Relaxed crystal structures

Cs2Bi2Al2O7 (P-3m1), relaxed in HSE06:
{"group": "P-3m1", "cell": {"a": 5.833, "c": 8.991}, "sites": [["Cs", "2d", "1/3", "2/3", 0.4039], ["Bi", "2d", "1/3", "2/3", 0.8614], ["Al", "2c", 0, 0, 0.1923], ["O", "1a", 0, 0, 0], ["O", "6i", 0.1638, 0.8362, 0.7368]]}

Ba2Pb2Al2O7 (P-3m1), relaxed in HSE06:
{"group": "P-3m1", "cell": {"a": 5.758, "c": 7.636}, "sites": [["Ba", "2d", "1/3", "2/3", 0.4017], ["Pb", "2d", "1/3", "2/3", 0.8767], ["Al", "2c", 0, 0, 0.2273], ["O", "1a", 0, 0, 0], ["O", "6i", 0.1662, 0.8338, 0.6921]]}

Sr2Pb2Al2O7 (P-3m1), relaxed in HSE06:
{"group": "P-3m1", "cell": {"a": 5.665, "c": 7.382}, "sites": [["Sr", "2d", "1/3", "2/3", 0.4154], ["Pb", "2d", "1/3", "2/3", 0.88], ["Al", "2c", 0, 0, 0.2355], ["O", "1a", 0, 0, 0], ["O", "6i", 0.1684, 0.8316, 0.6829]]}
